Relaxed structures: Cmcm ZrSi(010) on P42/mnm Ti2N(110)

6 cells of ZrSi(010) on 4 of Ti2N(110), with [100] along [1-11]; the film is strained by +4.6% and −4.7% in the plane and +0.2% along its normal. The learned potential PET-MAD placed the film on the substrate, for up to three pairs of terminations. DFT then relaxed up to 6 Å on each side of the interface, with the rest of the substrate held and the rest of the film rigid, and the same atoms of each slab alone.

The interface (32 N, 36 Si, 64 Ti and 36 Zr atoms), relaxed in r2SCAN+rVV10:
168
Lattice="3.0236 6.9766 0 -9.0707 6.9766 0 0 0 40.96" pbc="T T F"
N -6.049 6.972 6.723
N -3.026 6.972 6.723
N -0.002 6.972 6.723
N 3.021 6.972 6.723
Ti -1.512 1.412 6.941
N -1.513 3.483 6.925
N 1.51 3.483 6.925
Ti -4.535 5.556 6.941
Ti -1.511 5.556 6.941
Ti 1.512 5.556 6.941
Ti -7.559 8.388 6.941
Ti -4.536 8.388 6.941
Ti -1.512 8.388 6.941
N -4.537 10.46 6.925
N -1.513 10.46 6.925
Ti -4.535 12.533 6.941
Ti -3.024 3.485 8.192
Ti 0 3.485 8.192
Ti -6.047 10.462 8.192
Ti -3.024 10.462 8.192
Ti -6.047 6.972 8.883
Ti -3.024 6.972 8.883
Ti 0 6.972 8.883
Ti -6.047 13.949 8.883
Ti -1.512 2.065 10.297
N -3.024 3.486 10.274
N -0.001 3.486 10.274
Ti -4.536 4.904 10.299
Ti -1.512 4.904 10.299
Ti 1.511 4.904 10.299
N -7.559 6.972 10.305
N -4.535 6.972 10.305
N -1.512 6.972 10.305
N 1.512 6.972 10.305
Ti -7.559 9.042 10.297
Ti -4.536 9.042 10.297
Ti -1.512 9.042 10.297
N -6.048 10.463 10.274
N -3.024 10.463 10.274
Ti -4.536 11.881 10.299
Ti 0 0 11.693
Ti -6.047 6.977 11.693
Ti -3.024 6.977 11.693
Ti 0 6.977 11.693
Ti -3.024 3.488 12.343
Ti 0 3.488 12.343
Ti -6.047 10.465 12.343
Ti -3.024 10.465 12.343
N 0 0 13.762
Ti -1.512 1.419 13.762
N -4.535 3.488 13.762
N -1.512 3.488 13.762
N 1.512 3.488 13.762
Ti -4.535 5.558 13.762
Ti -1.512 5.558 13.762
Ti 1.512 5.558 13.762
N -6.047 6.977 13.762
N -3.024 6.977 13.762
N 0 6.977 13.762
Ti -7.559 8.396 13.762
Ti -4.535 8.396 13.762
Ti -1.512 8.396 13.762
N -4.535 10.465 13.762
Ti -4.535 12.534 13.762
Ti -3.019 10.447 15.145
Ti -3.02 3.489 15.15
Ti 0.018 3.474 15.155
Ti -6.044 10.438 15.189
Ti -0.005 0.013 15.836
Ti -3.031 6.989 15.842
Ti -0.011 7.004 15.835
Ti -6.058 7.007 15.857
Ti -1.493 4.944 17.144
N -2.998 10.454 17.148
Ti -4.53 11.856 17.144
Ti -1.505 2.109 17.191
N -3.006 3.515 17.179
N 0.042 3.498 17.16
Ti -4.537 4.926 17.151
Ti 1.533 4.925 17.2
Ti -4.519 9.06 17.217
Ti -1.471 9.069 17.189
N -7.585 6.941 17.274
N -1.568 7.012 17.345
N 1.478 7.007 17.317
Ti -7.518 9.05 17.284
N -6.03 10.464 17.289
N -4.586 6.996 17.363
Ti -0.035 0.047 18.659
Ti -0.049 6.938 18.667
Ti -6.171 6.722 18.774
Ti -3.117 6.996 18.753
Ti 0.019 3.576 19.169
Ti -2.83 3.784 19.193
Ti -2.891 10.415 19.165
Ti -5.775 10.605 19.394
Si -7.453 8.72 19.971
Si -4.577 5.265 20.559
Si -3.337 8.643 20.912
Si -5.121 13.233 20.857
Si 0.257 7.367 21.13
Si -1.264 3.906 21.242
Zr 1.421 5.044 21.544
Zr -0.401 1.515 21.715
Zr -2.194 6.287 21.661
Zr -5.678 7.5 21.708
Zr -0.823 9.742 21.699
Zr -3.942 11.095 21.778
Zr -4.661 5.158 23.731
Zr -8.192 6.306 23.715
Zr -3.168 8.627 23.742
Zr -6.682 9.778 23.712
Zr -1.163 3.96 23.847
Zr 0.344 7.434 23.802
Si -0.144 1.631 24.445
Si 1.374 5.111 24.385
Si -2.171 6.298 24.428
Si -5.691 7.462 24.447
Si -0.658 9.789 24.436
Si -4.174 10.951 24.467
Si -1.913 2.22 25.986
Si -0.401 5.708 25.986
Si -3.928 6.871 25.986
Si -7.456 8.034 25.986
Si -2.417 10.359 25.986
Si -5.944 11.522 25.986
Zr 0.607 3.383 26.677
Zr -2.921 4.545 26.677
Zr -6.448 5.708 26.677
Zr 2.118 6.871 26.677
Zr -1.409 8.034 26.677
Zr -4.937 9.197 26.677
Zr -1.914 2.219 28.739
Zr -0.403 5.707 28.739
Zr -3.93 6.87 28.739
Zr -7.458 8.033 28.739
Zr -2.418 10.358 28.739
Zr -5.946 11.521 28.739
Si 0.607 3.382 29.431
Si -2.921 4.545 29.431
Si -6.448 5.708 29.431
Si 2.119 6.871 29.431
Si -1.409 8.034 29.431
Si -4.936 9.196 29.431
Si -1.159 3.968 30.973
Si -4.686 5.13 30.973
Si 0.353 7.456 30.973
Si -3.175 8.619 30.973
Si -6.702 9.781 30.973
Si -5.19 13.27 30.973
Zr -0.152 1.64 31.599
Zr 1.36 5.128 31.599
Zr -2.168 6.291 31.599
Zr -5.695 7.454 31.599
Zr -0.656 9.779 31.599
Zr -4.184 10.942 31.599
Zr -1.161 3.963 33.762
Zr -4.688 5.125 33.762
Zr 0.351 7.451 33.762
Zr -3.176 8.614 33.762
Zr -6.704 9.776 33.762
Zr -5.192 13.265 33.762
Si -0.155 1.636 34.314
Si 1.357 5.125 34.314
Si -2.17 6.287 34.314
Si -5.698 7.45 34.314
Si -0.659 9.776 34.314
Si -4.186 10.938 34.314

The strained slab of Cmcm ZrSi(010) alone (36 Si and 36 Zr atoms), relaxed in r2SCAN+rVV10:
72
Lattice="3.0236 6.9766 0 -9.0707 6.9766 0 0 0 26.88" pbc="T T F"
Si -1.144 3.958 6.793
Si -4.672 5.12 6.793
Si 0.368 7.446 6.793
Si -3.16 8.609 6.793
Si -6.688 9.771 6.793
Si -5.175 13.259 6.793
Zr -0.136 1.632 7.359
Zr 1.376 5.121 7.36
Zr -2.151 6.283 7.36
Zr -5.679 7.446 7.36
Zr -0.64 9.772 7.36
Zr -4.167 10.934 7.36
Zr -1.144 3.959 9.529
Zr -4.671 5.121 9.529
Zr 0.368 7.447 9.529
Zr -3.159 8.609 9.528
Zr -6.686 9.773 9.529
Zr -5.175 13.26 9.529
Si -0.136 1.633 10.158
Si 1.376 5.121 10.158
Si -2.151 6.284 10.158
Si -5.679 7.447 10.158
Si -0.64 9.772 10.158
Si -4.167 10.935 10.158
Si -1.899 2.215 11.716
Si -0.388 5.703 11.716
Si -3.915 6.866 11.716
Si -7.443 8.028 11.716
Si -2.403 10.354 11.716
Si -5.931 11.517 11.716
Zr 0.62 3.377 12.408
Zr -2.907 4.54 12.408
Zr -6.435 5.703 12.408
Zr 2.132 6.866 12.408
Zr -1.396 8.028 12.408
Zr -4.923 9.191 12.408
Zr -1.901 2.214 14.469
Zr -0.389 5.702 14.469
Zr -3.917 6.865 14.469
Zr -7.444 8.028 14.469
Zr -2.405 10.353 14.469
Zr -5.932 11.516 14.469
Si 0.62 3.377 15.162
Si -2.907 4.54 15.162
Si -6.435 5.703 15.162
Si 2.132 6.866 15.162
Si -1.395 8.028 15.162
Si -4.923 9.191 15.162
Si -1.145 3.962 16.703
Si -4.673 5.125 16.703
Si 0.366 7.451 16.703
Si -3.161 8.614 16.703
Si -6.689 9.776 16.703
Si -5.177 13.264 16.703
Zr -0.139 1.635 17.33
Zr 1.373 5.123 17.33
Zr -2.155 6.286 17.33
Zr -5.682 7.449 17.33
Zr -0.643 9.774 17.33
Zr -4.17 10.937 17.33
Zr -1.147 3.957 19.492
Zr -4.675 5.12 19.492
Zr 0.364 7.446 19.492
Zr -3.163 8.608 19.492
Zr -6.691 9.771 19.492
Zr -5.179 13.259 19.492
Si -0.141 1.631 20.044
Si 1.371 5.119 20.044
Si -2.157 6.282 20.044
Si -5.684 7.445 20.044
Si -0.645 9.77 20.044
Si -4.173 10.933 20.044

The interface (32 N, 36 Si, 64 Ti and 36 Zr atoms), relaxed in r2SCAN+rVV10:
168
Lattice="3.0236 6.9766 0 -9.0707 6.9766 0 0 0 40.96" pbc="T T F"
Ti -6.047 6.96 6.549
Ti -3.023 6.96 6.549
Ti 0 6.96 6.549
Ti -6.047 13.937 6.549
N -3.024 3.478 7.823
N 0 3.478 7.823
N -7.559 6.969 7.839
N -4.535 6.969 7.839
N -1.512 6.969 7.839
N 1.512 6.969 7.839
N -6.047 10.454 7.823
N -3.024 10.454 7.823
Ti -1.512 2.092 7.917
Ti -4.534 4.868 7.92
Ti -1.511 4.868 7.92
Ti 1.513 4.868 7.92
Ti -7.559 9.069 7.917
Ti -4.535 9.069 7.917
Ti -1.512 9.069 7.917
Ti -4.534 11.845 7.92
Ti -6.047 6.971 9.279
Ti -3.024 6.971 9.279
Ti 0 6.971 9.279
Ti -6.047 13.948 9.279
Ti -3.024 3.485 9.95
Ti 0 3.485 9.95
Ti -6.047 10.462 9.95
Ti -3.024 10.462 9.95
Ti -1.512 1.411 11.348
Ti -4.535 5.558 11.348
Ti -1.512 5.558 11.348
Ti 1.512 5.558 11.348
N -6.047 6.974 11.344
N -3.024 6.974 11.344
N 0 6.974 11.344
N 3.024 6.974 11.344
Ti -7.559 8.388 11.348
Ti -4.535 8.388 11.348
Ti -1.512 8.388 11.348
Ti -4.535 12.534 11.348
N -1.512 3.483 11.357
N -7.559 10.46 11.357
N -4.535 10.46 11.357
N -1.512 10.46 11.357
Ti -3.024 3.488 12.755
Ti 0 3.488 12.755
Ti -6.047 10.465 12.755
Ti -3.024 10.465 12.755
Ti 0 0 13.406
Ti -6.047 6.977 13.406
Ti -3.024 6.977 13.406
Ti 0 6.977 13.406
Ti -1.503 2.067 14.791
N -3.028 3.491 14.807
N 0.008 3.489 14.812
Ti -4.543 4.913 14.816
Ti -1.518 4.908 14.808
Ti 1.504 4.915 14.826
N -7.566 6.965 14.835
N -4.518 6.985 14.841
N -1.529 6.967 14.841
N 1.519 6.988 14.835
Ti -7.551 9.038 14.825
Ti -4.529 9.045 14.808
Ti -1.503 9.04 14.816
N -6.055 10.464 14.811
N -3.018 10.462 14.807
Ti -4.544 11.885 14.792
Ti -6.037 6.97 16.209
Ti -0.009 6.984 16.209
Ti 0 0 16.251
Ti -3.023 6.977 16.309
Ti -3.01 3.495 16.857
Ti -0.038 3.458 16.866
Ti -6.008 10.494 16.865
Ti -3.037 10.457 16.857
N -4.535 3.488 18.222
N 1.512 3.488 18.224
N 0.01 6.942 18.24
N -6.057 7.011 18.24
N -1.529 3.461 18.257
Ti -4.539 5.614 18.331
Ti 1.502 5.572 18.285
Ti -1.507 8.338 18.332
Ti -7.548 8.38 18.286
N -4.517 10.491 18.256
N 0 0 18.385
Ti -1.471 5.592 18.468
Ti -4.574 8.361 18.466
Ti -1.576 1.34 18.578
N -3.023 6.976 18.556
Ti -4.472 12.612 18.577
Ti -3.042 3.482 19.575
Ti 0.002 3.495 19.58
Ti -6.048 10.457 19.58
Ti -3.005 10.471 19.574
Si 0.001 0.001 20.378
Si -5.543 5.652 20.888
Si -0.501 8.299 20.887
Zr -3.023 6.976 21.002
Si -1.764 4.678 21.279
Si -4.281 9.274 21.279
Zr 0.585 5.894 21.647
Zr -6.63 8.059 21.648
Si -7.557 10.465 21.567
Zr -1.052 2.189 21.887
Zr -4.992 11.763 21.886
Zr -1.513 10.462 22.053
Zr -5.545 5.806 23.862
Zr -9.07 6.976 23.925
Zr -0.5 8.146 23.862
Zr -2.02 4.659 23.961
Zr -4.025 9.292 23.961
Zr -7.558 10.464 24.097
Si 0.506 5.837 24.542
Si -3.023 6.976 24.54
Si -6.552 8.114 24.542
Si -1.018 2.321 24.614
Si -5.027 11.631 24.614
Si -4.534 3.488 24.674
Si -2.771 2.906 26.153
Si -1.259 6.394 26.153
Si -4.786 7.557 26.153
Si -8.314 8.72 26.153
Si -3.274 11.046 26.153
Si -6.802 12.208 26.153
Zr -0.251 4.069 26.844
Zr -3.779 5.232 26.844
Zr -7.306 6.394 26.844
Zr 1.261 7.557 26.844
Zr -2.267 8.72 26.844
Zr -5.794 9.883 26.844
Zr 0.755 1.743 28.906
Zr -2.772 2.905 28.906
Zr 2.267 5.231 28.906
Zr -1.26 6.394 28.906
Zr -4.788 7.556 28.906
Zr -3.276 11.045 28.906
Si -0.251 4.069 29.598
Si -3.778 5.231 29.598
Si -7.306 6.394 29.598
Si 1.261 7.557 29.598
Si -2.266 8.72 29.598
Si -5.794 9.883 29.598
Si -0.001 0.003 31.139
Si 1.511 3.491 31.139
Si -2.017 4.654 31.139
Si -5.544 5.817 31.139
Si -0.505 8.142 31.139
Si -4.032 9.305 31.139
Zr -1.01 2.326 31.766
Zr -4.537 3.489 31.766
Zr 0.502 5.815 31.766
Zr -3.026 6.977 31.766
Zr -6.553 8.14 31.766
Zr -5.041 11.629 31.766
Zr 1.509 3.486 33.929
Zr -2.018 4.649 33.929
Zr -5.546 5.812 33.929
Zr 3.021 6.974 33.929
Zr -0.507 8.137 33.929
Zr -4.034 9.3 33.929
Si -1.012 2.322 34.481
Si 0.5 5.811 34.481
Si -3.028 6.974 34.481
Si -6.555 8.136 34.481
Si -1.516 10.462 34.481
Si -5.044 11.625 34.481

The interface (32 N, 36 Si, 64 Ti and 36 Zr atoms), relaxed in r2SCAN+rVV10:
168
Lattice="3.0236 6.9766 0 -9.0707 6.9766 0 0 0 40.96" pbc="T T F"
Ti -3.028 3.486 6.653
Ti -0.004 3.486 6.653
Ti -6.051 10.463 6.653
Ti -3.028 10.463 6.653
Ti -6.048 6.971 7.171
Ti -3.025 6.971 7.171
Ti -0.001 6.971 7.171
Ti -6.048 13.948 7.171
N -7.56 6.974 8.481
N -4.536 6.974 8.481
N -1.512 6.974 8.481
N 1.511 6.974 8.481
Ti -1.511 2.069 8.611
N -3.024 3.488 8.639
N -0.001 3.488 8.639
Ti -4.536 4.905 8.616
Ti -1.512 4.905 8.616
Ti 1.511 4.905 8.616
Ti -7.558 9.046 8.611
Ti -4.535 9.046 8.611
Ti -1.511 9.046 8.611
N -6.048 10.464 8.639
N -3.024 10.464 8.639
Ti -4.536 11.881 8.616
Ti -0.001 0.003 9.972
Ti -6.048 6.979 9.972
Ti -3.024 6.979 9.972
Ti -0.001 6.979 9.972
Ti -3.024 3.489 10.659
Ti -0.001 3.489 10.659
Ti -6.048 10.465 10.659
Ti -3.024 10.465 10.659
N 0 0 12.044
Ti -1.512 1.419 12.044
N -4.535 3.488 12.044
N -1.512 3.488 12.044
N 1.512 3.488 12.044
Ti -4.535 5.558 12.044
Ti -1.512 5.558 12.044
Ti 1.512 5.558 12.044
N -6.047 6.977 12.044
N -3.024 6.977 12.044
N 0 6.977 12.044
Ti -7.559 8.396 12.044
Ti -4.535 8.396 12.044
Ti -1.512 8.396 12.044
N -4.535 10.465 12.044
Ti -4.535 12.534 12.044
Ti -3.024 3.488 13.463
Ti 0 3.488 13.463
Ti -6.047 10.465 13.463
Ti -3.024 10.465 13.463
Ti 0 0 14.114
Ti -6.047 6.977 14.114
Ti -3.024 6.977 14.114
Ti 0 6.977 14.114
Ti -1.502 2.065 15.494
N -3.028 3.484 15.517
N 0.005 3.492 15.517
Ti -4.549 4.909 15.525
Ti -1.521 4.911 15.495
Ti 1.507 4.916 15.479
N -7.554 6.976 15.549
N -4.54 6.976 15.549
N -1.519 6.975 15.527
N 1.52 6.978 15.527
Ti -7.545 9.044 15.526
Ti -4.53 9.047 15.532
Ti -1.506 9.037 15.479
N -6.049 10.469 15.542
N -3.021 10.46 15.542
Ti -4.54 11.882 15.533
Ti 0.001 0.03 16.947
Ti -3.024 6.947 16.946
Ti 0.001 6.976 16.907
Ti -6.046 6.976 16.974
Ti -3.045 3.455 17.582
Ti 0.024 3.518 17.583
Ti -3.064 10.431 17.64
Ti -6.007 10.495 17.641
N 1.494 3.644 18.819
N -1.493 10.306 18.815
N -1.512 3.486 18.908
N 0 6.974 18.932
N -0.009 0.203 19.049
Ti -1.564 1.483 19
Ti -4.556 5.502 18.987
Ti -1.458 5.489 18.998
N -3.012 6.77 19.048
Ti -7.537 8.448 18.99
Ti -4.54 8.393 19.021
N -4.534 10.463 19.042
Ti -4.53 12.533 19.02
Ti 1.607 5.645 19.064
N -6.046 6.974 19.122
Ti -1.605 8.305 19.065
Si -1.511 3.483 20.809
Si 0.002 6.971 20.858
Si -5.009 4.645 21.303
Si -3.392 8.21 21.278
Si -7.075 9.296 21.306
Si -5.673 12.707 21.279
Zr -4.53 10.46 21.445
Zr -6.044 6.97 21.528
Zr -0.492 1.141 21.739
Zr -2.525 5.823 21.743
Zr 0.941 4.617 21.789
Zr -0.936 9.322 21.795
Zr -1.508 3.482 23.809
Zr 0.003 6.971 23.823
Zr -5.015 4.65 23.93
Zr -3.499 8.137 23.91
Zr -7.072 9.291 23.93
Zr -5.565 12.781 23.91
Si -0.512 1.164 24.528
Si 1.002 4.652 24.538
Si -2.504 5.8 24.529
Si -6.043 6.97 24.487
Si -0.995 9.289 24.54
Si -4.532 10.459 24.483
Si -0.752 5.226 26.081
Si -4.28 6.389 26.081
Si -7.807 7.552 26.081
Si 0.76 8.715 26.081
Si -2.768 9.877 26.081
Si -6.295 11.04 26.081
Zr 0.256 2.901 26.773
Zr -3.272 4.064 26.773
Zr 1.767 6.389 26.773
Zr -1.76 7.552 26.773
Zr -5.288 8.715 26.773
Zr -3.776 12.203 26.773
Zr -0.754 5.226 28.834
Zr -4.281 6.388 28.834
Zr -7.809 7.551 28.834
Zr 0.758 8.714 28.834
Zr -2.769 9.877 28.834
Zr -6.297 11.039 28.834
Si 0.256 2.901 29.527
Si -3.272 4.063 29.527
Si 1.768 6.389 29.527
Si -1.76 7.552 29.527
Si -5.287 8.714 29.527
Si -3.776 12.203 29.527
Si -1.51 3.486 31.068
Si -5.037 4.649 31.068
Si 0.002 6.974 31.068
Si -3.526 8.137 31.068
Si -7.053 9.3 31.068
Si -5.541 12.788 31.068
Zr -0.503 1.158 31.695
Zr 1.009 4.646 31.695
Zr -2.519 5.809 31.695
Zr -6.046 6.972 31.695
Zr -1.007 9.297 31.695
Zr -4.535 10.46 31.695
Zr -1.512 3.481 33.857
Zr -5.039 4.644 33.857
Zr 0 6.969 33.857
Zr -3.527 8.132 33.857
Zr -7.055 9.294 33.857
Zr -5.543 12.783 33.857
Si -0.506 1.154 34.409
Si 1.006 4.643 34.409
Si -2.521 5.805 34.409
Si -6.049 6.968 34.409
Si -1.01 9.294 34.409
Si -4.537 10.456 34.409
